Relaxed structures: F-43m GaP(110) on Fd-3m C(110)

4 cells of GaP(110) on 9 of C(110), with [1-10] along [1-1-4]; the film is strained by −1.8% and −1.8% in the plane and +1.1% along its normal. The learned potential PET-MAD placed the film on the substrate, for up to three pairs of terminations. DFT then relaxed up to 6 Å on each side of the interface, with the rest of the substrate held and the rest of the film rigid, and the same atoms of each slab alone.

The interface (198 C, 40 Ga, 18 H and 40 P atoms), relaxed in r2SCAN+rVV10:
296
Lattice="2.5165 7.1176 0 -10.0658 3.5588 0 0 0 46.08" pbc="T T F"
H -2.518 1.197 6.662
H -0.001 1.197 6.662
H -8.808 3.25 6.663
H -6.292 3.25 6.663
H -3.775 3.25 6.663
H -1.259 3.25 6.663
H -7.551 4.755 6.662
H -5.034 4.755 6.662
H -2.518 4.755 6.662
H -0.001 4.755 6.662
H -8.808 6.809 6.663
H -6.292 6.809 6.663
H -3.775 6.809 6.663
H -1.259 6.809 6.663
H 1.257 6.809 6.663
H -7.551 8.314 6.662
H -5.034 8.314 6.662
H -2.518 8.314 6.662
C -5.033 1.797 7.574
C -2.517 1.797 7.574
C 0 1.797 7.574
C -6.291 2.65 7.574
C -3.775 2.65 7.574
C -1.258 2.65 7.574
C -7.55 5.356 7.574
C -5.033 5.356 7.574
C -2.517 5.356 7.574
C 0 5.356 7.574
C -8.808 6.209 7.574
C -6.291 6.209 7.574
C -3.775 6.209 7.574
C -1.258 6.209 7.574
C 1.258 6.209 7.574
C -7.55 8.915 7.574
C -5.033 8.915 7.574
C -6.291 9.768 7.574
C 0 0.886 8.803
C -8.808 3.561 8.802
C -6.292 3.561 8.802
C -3.775 3.561 8.802
C -1.259 3.561 8.802
C 1.258 3.561 8.802
C -7.55 4.444 8.803
C -5.033 4.444 8.803
C -2.517 4.444 8.803
C 0 4.445 8.803
C -6.292 7.12 8.802
C -3.775 7.12 8.802
C -1.259 7.12 8.802
C 1.258 7.12 8.802
C -7.55 8.003 8.803
C -5.033 8.003 8.803
C -2.517 8.003 8.803
C 0 8.003 8.803
C -2.516 1.778 10.058
C 0 1.778 10.058
C -6.292 2.669 10.058
C -3.775 2.669 10.058
C -1.259 2.669 10.058
C -7.549 5.337 10.058
C -5.033 5.337 10.058
C -2.516 5.337 10.058
C 0 5.337 10.058
C -8.808 6.228 10.058
C -6.292 6.228 10.058
C -3.775 6.228 10.058
C -1.259 6.228 10.058
C 1.258 6.228 10.058
C -7.549 8.896 10.058
C -5.033 8.896 10.058
C -2.516 8.896 10.058
C -6.292 9.786 10.058
C -2.516 0.89 11.312
C 0 0.89 11.312
C -8.808 3.559 11.312
C -6.291 3.559 11.312
C -3.775 3.559 11.312
C -1.258 3.559 11.312
C 1.258 3.559 11.312
C -7.549 4.449 11.312
C -5.033 4.449 11.312
C -2.517 4.449 11.312
C 0 4.449 11.312
C -6.291 7.118 11.312
C -3.775 7.118 11.312
C -1.258 7.118 11.312
C 1.258 7.118 11.312
C -7.549 8.007 11.312
C -5.033 8.007 11.312
C -2.517 8.007 11.312
C -5.033 1.779 12.571
C -2.517 1.779 12.571
C 0 1.779 12.571
C -6.291 2.669 12.571
C -3.775 2.669 12.571
C -1.258 2.669 12.571
C -7.549 5.338 12.571
C -5.033 5.338 12.571
C -2.517 5.338 12.571
C 0 5.338 12.571
C -8.808 6.228 12.571
C -6.291 6.228 12.571
C -3.775 6.228 12.571
C -1.258 6.228 12.571
C 1.258 6.228 12.571
C -7.549 8.897 12.571
C -5.033 8.897 12.571
C -6.291 9.787 12.571
C -2.516 0.89 13.829
C 0 0.89 13.829
C -8.808 3.559 13.829
C -6.291 3.559 13.829
C -3.775 3.559 13.829
C -1.258 3.559 13.829
C 1.258 3.559 13.829
C -7.549 4.449 13.829
C -5.033 4.449 13.829
C -2.517 4.449 13.829
C 0 4.449 13.829
C -6.291 7.118 13.829
C -3.775 7.118 13.829
C -1.258 7.118 13.829
C 1.258 7.118 13.829
C -7.549 8.007 13.829
C -5.033 8.007 13.829
C -2.517 8.007 13.829
C -5.033 1.779 15.087
C -2.517 1.779 15.087
C 0 1.779 15.087
C -6.291 2.669 15.087
C -3.775 2.669 15.087
C -1.258 2.669 15.087
C -7.549 5.338 15.087
C -5.033 5.338 15.087
C -2.517 5.338 15.087
C 0 5.338 15.087
C -8.808 6.228 15.087
C -6.291 6.228 15.087
C -3.775 6.228 15.087
C -1.258 6.228 15.087
C 1.258 6.228 15.087
C -7.549 8.897 15.087
C -5.033 8.897 15.087
C -6.291 9.787 15.087
C -2.516 0.89 16.345
C 0 0.89 16.345
C -8.808 3.559 16.345
C -6.291 3.559 16.345
C -3.775 3.559 16.345
C -1.258 3.559 16.345
C 1.258 3.559 16.345
C -7.549 4.449 16.345
C -5.033 4.449 16.345
C -2.517 4.449 16.345
C 0 4.449 16.345
C -6.291 7.118 16.345
C -3.775 7.118 16.345
C -1.258 7.118 16.345
C 1.258 7.118 16.345
C -7.549 8.007 16.345
C -5.033 8.007 16.345
C -2.517 8.007 16.345
C -2.511 1.781 17.601
C 0.007 1.771 17.605
C -6.286 2.66 17.59
C -3.765 2.664 17.602
C -1.253 2.675 17.628
C -7.554 5.346 17.604
C -5.036 5.343 17.589
C -2.516 5.348 17.609
C -0.005 5.346 17.629
C -8.819 6.236 17.604
C -6.292 6.234 17.596
C -3.783 6.23 17.605
C -1.262 6.227 17.613
C 1.261 6.222 17.607
C -7.552 8.897 17.595
C -5.03 8.903 17.601
C -2.517 8.89 17.591
C -6.286 9.775 17.6
C -6.272 3.544 18.838
C -3.753 3.596 18.848
C -5.04 4.436 18.826
C -7.558 8.002 18.843
C -2.519 8.006 18.848
C 0.027 0.856 18.852
C -8.788 3.503 18.879
C -1.255 3.598 18.919
C 1.242 3.585 18.86
C -7.542 4.374 18.88
C -2.537 4.485 18.895
C -0.013 4.477 18.933
C -3.814 7.131 18.861
C -1.283 7.111 18.875
C 1.277 7.097 18.877
C -6.297 7.166 18.858
C 0.009 7.946 18.879
C -5.021 8.039 18.87
C -2.49 1.843 19.947
C -7.554 5.444 19.921
C -4.941 1.823 20.042
C -3.678 2.602 20.018
C -6.365 6.178 19.997
C 0.06 1.738 20.081
C -1.205 2.55 20.125
C -6.165 2.7 20.117
C -5.164 5.322 20.058
C -8.785 6.172 20.067
C -3.927 6.213 20.117
C 1.303 6.236 20.148
C -7.543 8.85 20.102
C -2.628 5.399 20.18
C -0.039 5.485 20.24
C -1.355 6.287 20.185
C -4.937 8.925 20.205
C -6.278 9.709 20.176
Ga -9.922 3.755 21.437
P -5.619 4.021 21.457
Ga -7.962 7.361 21.5
P -4.43 7.556 21.516
Ga -3.246 4.108 21.643
Ga -2.064 7.74 21.566
P -1.209 3.127 21.872
P 0.087 4.816 21.962
Ga -6.946 4.29 23.5
P -6.41 10.123 23.5
P -7.534 6.503 23.625
Ga -5.661 7.838 23.582
P -1.265 8.213 23.692
P -2.746 4.723 23.922
Ga -0.786 5.955 23.852
Ga -1.977 2.495 23.994
P -5.806 3.809 25.563
Ga -8.779 6.932 25.592
P -4.495 7.455 25.603
Ga -2.556 8.713 25.616
Ga -7.505 10.442 25.577
P -0.581 1.994 25.721
P 0.62 5.584 25.658
Ga -3.967 5.204 25.76
Ga -1.925 2.48 27.576
Ga -6.959 4.259 27.576
P -2.575 4.711 27.576
Ga -0.667 6.038 27.576
P -7.608 6.491 27.576
Ga -5.7 7.818 27.576
P -1.317 8.27 27.576
P -6.35 10.05 27.576
P -0.688 2.042 29.519
P -5.721 3.822 29.519
Ga -3.813 5.149 29.519
P 0.571 5.601 29.519
Ga -8.846 6.928 29.519
P -4.462 7.38 29.519
Ga -2.555 8.708 29.519
Ga -7.588 10.487 29.519
Ga -1.925 2.48 31.461
Ga -6.959 4.259 31.461
P -2.575 4.711 31.462
Ga -0.667 6.038 31.461
P -7.608 6.491 31.462
Ga -5.7 7.818 31.461
P -1.317 8.27 31.462
P -6.35 10.05 31.462
P -0.688 2.042 33.405
P -5.721 3.822 33.405
Ga -3.813 5.149 33.404
P 0.571 5.601 33.405
Ga -8.846 6.928 33.404
P -4.462 7.38 33.405
Ga -2.555 8.708 33.404
Ga -7.588 10.487 33.404
Ga -1.944 2.487 35.317
Ga -6.976 4.267 35.317
Ga -0.685 6.046 35.317
Ga -5.718 7.826 35.317
P -2.6 4.721 35.363
P -7.633 6.5 35.363
P -1.342 8.279 35.363
P -6.375 10.059 35.363
P -0.692 2.046 37.26
P -5.725 3.825 37.26
P 0.566 5.605 37.26
P -4.466 7.384 37.26
Ga -3.811 5.151 37.364
Ga -8.844 6.931 37.364
Ga -2.553 8.71 37.364
Ga -7.586 10.49 37.364
Ga -2.291 2.607 38.833
Ga -7.324 4.387 38.833
Ga -1.033 6.166 38.833
Ga -6.065 7.946 38.833
P -2.744 4.77 39.452
P -7.777 6.549 39.452
P -1.486 8.329 39.452
P -6.519 10.108 39.452

The strained slab of F-43m GaP(110) alone (40 Ga and 40 P atoms), relaxed in r2SCAN+rVV10:
80
Lattice="2.5165 7.1176 0 -10.0658 3.5588 0 0 0 32" pbc="T T F"
P -0.853 2.121 7.039
P -5.887 3.901 7.039
P 0.405 5.68 7.039
P -4.629 7.46 7.039
Ga 0.858 3.518 7.656
Ga -4.176 5.297 7.657
Ga 2.117 7.076 7.655
Ga -2.917 8.856 7.656
Ga -1.919 2.502 9.126
Ga -6.953 4.282 9.127
Ga -0.661 6.061 9.127
Ga -5.694 7.841 9.126
P -2.575 4.736 9.227
P -7.608 6.515 9.227
P -1.317 8.294 9.227
P -6.35 10.074 9.227
P -0.704 2.071 11.126
P -5.737 3.85 11.126
P 0.554 5.63 11.126
P -4.479 7.409 11.126
Ga -3.823 5.176 11.172
Ga -8.856 6.955 11.171
Ga -2.565 8.735 11.171
Ga -7.597 10.514 11.171
Ga -1.919 2.5 13.085
Ga -6.952 4.279 13.085
P -2.569 4.731 13.085
Ga -0.661 6.059 13.085
P -7.601 6.511 13.085
Ga -5.694 7.838 13.085
P -1.31 8.29 13.085
P -6.343 10.069 13.085
P -0.681 2.062 15.028
P -5.714 3.842 15.028
Ga -3.807 5.169 15.027
P 0.577 5.621 15.028
Ga -8.839 6.948 15.027
P -4.456 7.4 15.028
Ga -2.548 8.728 15.027
Ga -7.581 10.507 15.027
Ga -1.919 2.5 16.97
Ga -6.952 4.279 16.97
P -2.569 4.731 16.971
Ga -0.661 6.059 16.97
P -7.601 6.511 16.971
Ga -5.694 7.838 16.97
P -1.31 8.29 16.971
P -6.343 10.069 16.971
P -0.681 2.062 18.913
P -5.714 3.842 18.913
Ga -3.807 5.169 18.913
P 0.577 5.621 18.913
Ga -8.839 6.948 18.913
P -4.456 7.4 18.913
Ga -2.548 8.728 18.913
Ga -7.581 10.507 18.913
Ga -1.937 2.507 20.826
Ga -6.97 4.287 20.826
Ga -0.679 6.066 20.826
Ga -5.712 7.846 20.826
P -2.594 4.741 20.872
P -7.627 6.52 20.872
P -1.335 8.299 20.872
P -6.368 10.079 20.872
P -0.685 2.066 22.768
P -5.718 3.845 22.768
P 0.573 5.625 22.768
P -4.46 7.404 22.768
Ga -3.805 5.171 22.873
Ga -8.838 6.951 22.873
Ga -2.547 8.73 22.873
Ga -7.58 10.51 22.873
Ga -2.284 2.627 24.342
Ga -7.317 4.407 24.342
Ga -1.026 6.186 24.342
Ga -6.059 7.965 24.342
P -2.738 4.79 24.961
P -7.771 6.569 24.961
P -1.48 8.349 24.961
P -6.512 10.128 24.961
